Computed properties of V3Mn4Si (R-3m)

The starting structure is a guess, made by putting other elements into another crystal's structure, and relaxing or resizing it with learned potentials.

Method
PBEsol: plane-wave DFT (VASP), gave the structure
PET-OMat-S: machine-learned potential, relaxed for itself

Computing times, on virtual CPUs of a shared AMD EPYC server
Method | k-points | One run
PBEsol (VASP) | 10×10×10 | not given
r2SCAN (VASP) | 10×10×10 | not given
MVS (VASP) | 10×10×10 | not given
PET-OMat-S | n/a | under 1 s on 1 CPU
PBEsol+DMFT (w2dynamics) | 10×10×10 | 14 min on 16 CPUs
One run is the wall time to compute the 8-atom cell from scratch, at fixed geometry with those k-points, plus any analysis of its bands, orbitals and charges, which differs between methods. DMFT's k-points and times are for primitive cells, which can have fewer atoms, and one run covers its bands and all the iterations of its loop.

The formation energy's elemental references include antiferromagnetic fcc Mn. The density of states is a broadened average over interpolated bands, and can be 20% or more from the value at the Fermi level itself. Bulk V3Mn4Si was computed with parallel spins. At its relaxed geometry under PBEsol, one antiparallel start ends about 15 meV per magnetic atom higher, and no other order was tried.

Structure
The crystal is trigonal, R-3m (No. 166, hexagonal axes), with a = 3.982 Å, c = 19.617 Å. Its sites are Si 3b (0, 0, 1/2); V 3a (0, 0, 0), 6c (0, 0, 0.2466); Mn 6c (0, 0, 0.1230), 6c (0, 0, 0.3740).

Properties
Property | Method and value
Formation energy (eV/atom) | PBEsol gives −0.470, PET-OMat-S gives −0.436
Spin moment per atom (μB) | PBEsol gives 0.12
Volume per atom (Å³) | PBEsol gives 11.22, PET-OMat-S gives 11.61
Bulk modulus (GPa) | PET-OMat-S gives 209
Density of states at E_F (states/eV per atom) | PBEsol gives 0.60

It has no band gap in PBEsol, and the states at the Fermi level are mainly Mn d. Dynamical mean-field theory (PBEsol+DMFT in w2dynamics; U = 6 eV and J = 0.76 eV on Mn d; U = 4.9 eV and J = 0.64 eV on V d) describes the paramagnet at 600 K. Such results depend on U and J. The paramagnet is a Fermi liquid. It has a mass enhancement of 1.4 and no large unscreened d moment.

Stability
At 0 K, PET-OMat-S finds no imaginary vibration in a supercell of 32 atoms.